Relaxed surfaces of CsGaOF2 (Pbcm)

Miller indices refer to the conventional cell with roughly a = 5.7 Å, b = 12.0 Å, c = 6.0 Å. A slab's termination, or an adsorbate's site, needn't be the most stable one. Unless it was free, the lattice is the bulk crystal's, which may come from another functional.

A (130) slab (16 Cs, 32 F, 16 Ga and 16 O atoms), relaxed in r2SCAN with the first 44 atoms held:
80
Lattice="5.9252 0 0 0 20.1064 0 0 0 32.3487" pbc="T T F"
Ga 4.444 8.838 12.655
F 4.444 19.434 12.662
F 1.481 4.832 13.183
Ga 1.481 15.428 13.19
O 0 16.358 13.549
O 2.963 16.358 13.549
F 1.481 2.048 13.653
Cs 1.481 19.022 13.827
F 1.481 13.802 14.03
Cs 4.444 12.571 14.149
F 4.444 9.336 14.402
Ga 4.444 16.482 14.539
Ga 1.481 3.624 14.558
F 1.481 10.77 14.694
Cs 1.481 7.535 14.948
F 4.444 6.305 15.067
Cs 4.444 1.085 15.27
F 4.444 18.058 15.443
O 0 3.749 15.548
O 2.963 3.749 15.548
Ga 4.444 4.679 15.907
F 4.444 15.275 15.914
F 1.481 0.672 16.435
Ga 1.481 11.268 16.442
O 0 12.198 16.801
O 2.963 12.198 16.801
F 1.481 17.995 16.906
Cs 1.481 14.862 17.079
F 1.481 9.642 17.282
Cs 4.444 8.412 17.401
F 4.444 5.177 17.654
Ga 4.444 12.323 17.791
Ga 1.481 19.571 17.81
F 1.481 6.611 17.946
Cs 1.481 3.376 18.2
F 4.444 2.145 18.319
Cs 4.444 17.031 18.522
F 4.444 13.899 18.695
O 0 19.695 18.8
O 2.963 19.695 18.8
Ga 4.444 0.519 19.159
F 4.444 11.115 19.166
Ga 1.481 7.109 19.694
F 1.481 16.619 19.687
F 1.481 18.44 8.466
Ga 1.481 19.324 10.001
F 1.481 9.08 10.052
O 0.06 0.266 10.315
O 2.903 0.266 10.315
F 1.481 6.141 10.533
Cs 1.481 2.845 10.682
Cs 4.444 16.878 10.783
Ga 4.444 0.422 11.169
F 1.481 17.881 11.151
Ga 1.481 7.785 11.301
F 1.481 14.726 11.512
Cs 1.481 11.515 11.573
F 4.444 2.146 11.85
F 4.444 10.539 11.926
Cs 4.444 5.29 12.094
O 0.008 7.908 12.332
O 2.955 7.908 12.332
O 2.97 8.039 20.017
O 5.918 8.039 20.017
Cs 1.481 10.657 20.254
F 1.481 5.408 20.422
F 1.481 13.801 20.499
F 4.444 1.221 20.837
Cs 4.444 4.432 20.776
Ga 4.444 8.162 21.048
Ga 1.481 15.525 21.18
F 4.444 18.172 21.197
Cs 1.481 19.175 21.566
Cs 4.444 13.102 21.666
F 4.444 9.806 21.816
O 3.023 15.681 22.033
O 5.865 15.681 22.033
F 4.444 6.867 22.297
Ga 4.444 16.729 22.348
F 4.444 17.613 23.883
